Relaxed surfaces of TiNb2C2 (Fddd)

Miller indices refer to the conventional cell with roughly a = 8.8 Å, b = 6.2 Å, c = 18.7 Å. A slab's termination, or an adsorbate's site, needn't be the most stable one. Unless it was free, the lattice is the bulk crystal's, which may come from another functional.

A (013) slab (32 C, 32 Nb and 16 Ti atoms), relaxed in RPBE:
80
Lattice="8.7662 0 0 0 13.3628 0 0 0 21.594" pbc="T T F"
C 3.281 3.333 7.335
C 5.489 5.563 7.329
C 1.102 10.014 7.335
C 7.66 12.245 7.329
C 1.122 1.119 7.399
C 7.649 3.341 7.36
C 3.261 7.801 7.399
C 5.5 10.023 7.36
Ti 5.453 3.449 7.522
Ti 7.696 10.13 7.522
Nb 7.753 1.133 7.579
Nb 3.237 1.223 7.57
Ti 1.111 3.263 7.559
Nb 7.577 5.44 7.56
Nb 3.389 5.513 7.621
Nb 5.396 7.814 7.579
Nb 1.146 7.904 7.57
Ti 3.272 9.944 7.559
Nb 5.573 12.121 7.56
Nb 0.994 12.194 7.621
Ti 1.097 1.186 9.636
Ti 3.287 7.867 9.636
C 3.291 1.107 9.668
C 7.681 1.109 9.685
C 1.099 3.32 9.683
Nb 3.241 3.289 9.677
Nb 7.714 3.321 9.652
Nb 5.487 5.619 9.705
C 7.656 5.587 9.696
C 1.092 7.789 9.668
C 5.468 7.79 9.685
Nb 1.142 9.97 9.677
C 3.284 10.001 9.683
Nb 5.435 10.002 9.652
C 5.494 12.269 9.696
Nb 7.662 12.3 9.705
Ti 5.489 1.057 9.773
Nb 1.053 5.578 9.753
Ti 7.66 7.739 9.773
Nb 3.33 12.26 9.753
Nb 3.33 1.104 11.841
Ti 7.66 5.625 11.821
Nb 1.053 7.785 11.841
Ti 5.489 12.306 11.821
C 5.494 1.095 11.898
Nb 7.662 1.063 11.889
Nb 1.142 3.393 11.917
C 3.284 3.362 11.911
Nb 5.435 3.361 11.942
C 1.092 5.575 11.926
C 5.468 5.573 11.909
Nb 5.487 7.744 11.889
C 7.656 7.776 11.898
C 1.099 10.044 11.911
Nb 7.714 10.043 11.942
Nb 3.241 10.074 11.917
C 3.291 12.256 11.926
C 7.681 12.254 11.909
Ti 3.287 5.496 11.958
Ti 1.097 12.178 11.958
Nb 0.994 1.169 13.973
Nb 5.573 1.242 14.034
Ti 3.272 3.419 14.035
Nb 1.146 5.459 14.024
Nb 5.396 5.549 14.015
Nb 3.389 7.85 13.973
Nb 7.577 7.924 14.034
Ti 1.111 10.1 14.035
Nb 3.237 12.14 14.024
Nb 7.753 12.23 14.015
Ti 7.696 3.233 14.072
Ti 5.453 9.914 14.072
C 5.5 3.341 14.234
C 3.261 5.563 14.195
C 7.649 10.022 14.234
C 1.122 12.244 14.195
C 7.66 1.119 14.265
C 1.102 3.349 14.259
C 5.489 7.8 14.265
C 3.281 10.03 14.259

A (013) slab with N added as an adsorbate (32 C, 1 N, 32 Nb and 16 Ti atoms), relaxed in RPBE with the first 40 atoms held:
81
Lattice="8.7662 0 0 0 13.3628 0 0 0 21.594" pbc="T T F"
C 1.122 1.119 6.149
C 3.281 3.333 6.085
C 7.649 3.341 6.11
C 5.489 5.563 6.079
C 3.261 7.801 6.149
C 1.102 10.014 6.085
C 5.5 10.023 6.11
C 7.66 12.245 6.079
Nb 7.753 1.133 6.329
Nb 3.237 1.223 6.32
Ti 1.111 3.263 6.309
Ti 5.453 3.449 6.272
Nb 7.577 5.44 6.31
Nb 5.396 7.814 6.329
Nb 1.146 7.904 6.32
Ti 3.272 9.944 6.309
Ti 7.696 10.13 6.272
Nb 5.573 12.121 6.31
Nb 3.389 5.513 6.371
Nb 0.994 12.194 6.371
C 3.291 1.107 8.418
C 7.681 1.109 8.435
Ti 1.097 1.186 8.386
C 1.099 3.32 8.433
Nb 3.241 3.289 8.427
Nb 7.714 3.321 8.402
C 7.656 5.587 8.446
C 1.092 7.789 8.418
C 5.468 7.79 8.435
Ti 3.287 7.867 8.386
Nb 1.142 9.97 8.427
C 3.284 10.001 8.433
Nb 5.435 10.002 8.402
C 5.494 12.269 8.446
Ti 5.489 1.057 8.523
Nb 1.053 5.578 8.503
Nb 5.487 5.619 8.455
Ti 7.66 7.739 8.523
Nb 3.33 12.26 8.503
Nb 7.662 12.3 8.455
Nb 3.333 1.105 10.593
Nb 7.661 1.069 10.638
Ti 7.669 5.624 10.63
Nb 5.481 7.75 10.627
Nb 1.071 7.794 10.579
C 7.66 7.773 10.646
Ti 5.492 12.309 10.575
C 5.493 1.095 10.654
Nb 1.155 3.385 10.655
C 3.285 3.366 10.668
Nb 5.425 3.358 10.68
Ti 3.288 5.504 10.718
C 1.107 5.57 10.663
C 5.473 5.576 10.658
C 1.098 10.044 10.663
Nb 7.713 10.039 10.694
Nb 3.243 10.076 10.669
Ti 1.094 12.179 10.708
C 3.291 12.255 10.68
C 7.682 12.256 10.66
Nb 0.98 1.181 12.715
Nb 3.393 7.825 12.706
Nb 5.598 1.258 12.788
Ti 7.693 3.367 12.834
Ti 3.282 3.473 12.789
Nb 1.049 5.434 12.753
Nb 5.503 5.546 12.761
Nb 7.546 7.837 12.767
Ti 5.462 9.926 12.82
Ti 1.099 10.101 12.782
Nb 3.238 12.137 12.779
Nb 7.752 12.217 12.77
C 3.261 5.575 12.925
N 7.701 5.579 12.943
C 1.117 12.247 12.939
C 7.662 1.147 13
C 1.107 3.334 12.989
C 5.48 3.334 12.97
C 5.474 7.817 12.984
C 3.274 10.022 13.002
C 7.662 10.01 12.984

A (013) slab with N added as an adsorbate (32 C, 1 N, 32 Nb and 16 Ti atoms), relaxed in RPBE with the first 40 atoms held:
81
Lattice="8.7662 0 0 0 13.3628 0 0 0 21.594" pbc="T T F"
C 1.122 1.119 6.149
C 3.281 3.333 6.085
C 7.649 3.341 6.11
C 5.489 5.563 6.079
C 3.261 7.801 6.149
C 1.102 10.014 6.085
C 5.5 10.023 6.11
C 7.66 12.245 6.079
Nb 7.753 1.133 6.329
Nb 3.237 1.223 6.32
Ti 1.111 3.263 6.309
Ti 5.453 3.449 6.272
Nb 7.577 5.44 6.31
Nb 5.396 7.814 6.329
Nb 1.146 7.904 6.32
Ti 3.272 9.944 6.309
Ti 7.696 10.13 6.272
Nb 5.573 12.121 6.31
Nb 3.389 5.513 6.371
Nb 0.994 12.194 6.371
C 3.291 1.107 8.418
C 7.681 1.109 8.435
Ti 1.097 1.186 8.386
C 1.099 3.32 8.433
Nb 3.241 3.289 8.427
Nb 7.714 3.321 8.402
C 7.656 5.587 8.446
C 1.092 7.789 8.418
C 5.468 7.79 8.435
Ti 3.287 7.867 8.386
Nb 1.142 9.97 8.427
C 3.284 10.001 8.433
Nb 5.435 10.002 8.402
C 5.494 12.269 8.446
Ti 5.489 1.057 8.523
Nb 1.053 5.578 8.503
Nb 5.487 5.619 8.455
Ti 7.66 7.739 8.523
Nb 3.33 12.26 8.503
Nb 7.662 12.3 8.455
Nb 3.327 1.098 10.594
Nb 7.664 1.056 10.642
Ti 7.65 5.605 10.57
Nb 5.493 7.739 10.637
Nb 1.043 7.77 10.619
C 7.652 7.777 10.643
Ti 5.485 12.306 10.573
C 5.493 1.094 10.654
Nb 1.138 3.394 10.672
C 3.28 3.359 10.66
Nb 5.434 3.358 10.694
Ti 3.294 5.5 10.692
C 1.096 5.56 10.666
C 5.467 5.571 10.657
C 1.094 10.033 10.669
Nb 3.238 10.062 10.661
Nb 7.708 10.052 10.678
Ti 1.096 12.169 10.722
C 3.287 12.245 10.683
C 7.681 12.251 10.661
Nb 0.994 1.181 12.739
Nb 5.571 1.243 12.789
Ti 7.707 3.225 12.824
Ti 3.257 3.414 12.779
Nb 1.191 5.559 12.756
Nb 5.39 5.558 12.759
Nb 3.299 7.833 12.754
Nb 7.664 7.936 12.769
Ti 5.433 9.858 12.814
Ti 1.114 9.951 12.791
Nb 3.203 12.122 12.78
Nb 7.771 12.224 12.766
C 3.282 5.546 12.922
C 7.631 10.026 12.944
C 1.119 12.228 12.943
C 7.66 1.113 13.017
C 5.505 3.344 12.978
C 1.089 3.37 13.007
N 1.057 7.786 12.962
C 5.494 7.777 13.005
C 3.298 10.029 13.005

A (100) slab (16 C, 16 Nb and 8 Ti atoms), relaxed in RPBE:
40
Lattice="6.2996 0 0 -3.1498 9.4485 0 0 0 21.4444" pbc="T T F"
C 3.932 2.35 7.349
C 0.792 2.375 7.349
C 3.939 5.552 7.351
C -2.364 8.621 7.351
Nb 5.579 0.852 7.536
Nb -0.855 3.873 7.536
Ti -0.935 7.118 7.533
Ti 2.51 7.055 7.533
Nb 2.294 0.881 7.637
Nb 2.431 3.843 7.637
C 5.514 0.816 9.623
Ti 0.701 2.355 9.626
Ti 4.024 2.37 9.626
C -0.789 3.908 9.623
Nb 3.967 5.562 9.623
Nb -2.392 8.61 9.623
Nb 0.759 5.57 9.683
C -0.793 7.09 9.654
C 2.368 7.083 9.654
Nb 0.816 8.603 9.683
Nb 2.392 0.838 11.821
Nb 5.484 0.845 11.761
C 0.793 2.359 11.791
C 3.932 2.366 11.791
Nb -0.759 3.879 11.761
Nb 2.332 3.886 11.821
C 0.789 5.54 11.821
Ti -0.701 7.094 11.818
Ti 2.276 7.079 11.818
C 0.785 8.632 11.821
Nb 3.869 5.606 13.808
Nb -2.294 8.567 13.808
Ti 0.935 2.331 13.911
Ti 3.79 2.394 13.911
Nb 0.855 5.576 13.909
Nb 0.72 8.597 13.909
C 2.364 0.828 14.094
C 2.361 3.897 14.094
C -0.792 7.074 14.096
C 2.367 7.099 14.096

A (100) slab with N added as an adsorbate (16 C, 1 N, 16 Nb and 8 Ti atoms), relaxed in RPBE with the first 20 atoms held:
41
Lattice="6.2996 0 0 -3.1498 9.4485 0 0 0 21.4444" pbc="T T F"
C 3.932 2.35 6.099
C 0.792 2.375 6.099
C 3.939 5.552 6.101
C -2.364 8.621 6.101
Nb 5.579 0.852 6.286
Nb -0.855 3.873 6.286
Ti -0.935 7.118 6.283
Ti 2.51 7.055 6.283
Nb 2.294 0.881 6.387
Nb 2.431 3.843 6.387
C 5.514 0.816 8.373
Ti 0.701 2.355 8.376
Ti 4.024 2.37 8.376
C -0.789 3.908 8.373
Nb 0.759 5.57 8.433
Nb 3.967 5.562 8.373
C -0.793 7.09 8.404
C 2.368 7.083 8.404
Nb -2.392 8.61 8.373
Nb 0.816 8.603 8.433
Nb 5.489 0.831 10.51
C 0.807 2.352 10.543
C 3.939 2.35 10.543
Nb -0.746 3.876 10.55
Nb 2.35 3.876 10.53
Nb 2.402 0.835 10.609
C 0.801 5.539 10.568
Ti -0.701 7.089 10.565
Ti 2.28 7.071 10.576
C 0.789 8.623 10.581
Nb 0.804 5.506 12.648
Nb 3.936 5.543 12.584
Nb -2.29 8.536 12.579
Ti 0.887 2.444 12.652
Ti 3.881 2.5 12.659
Nb 0.73 8.58 12.669
C 2.368 0.802 12.838
N -0.776 3.809 12.843
C 2.378 3.908 12.788
C -0.779 7.081 12.837
C 2.379 7.087 12.851
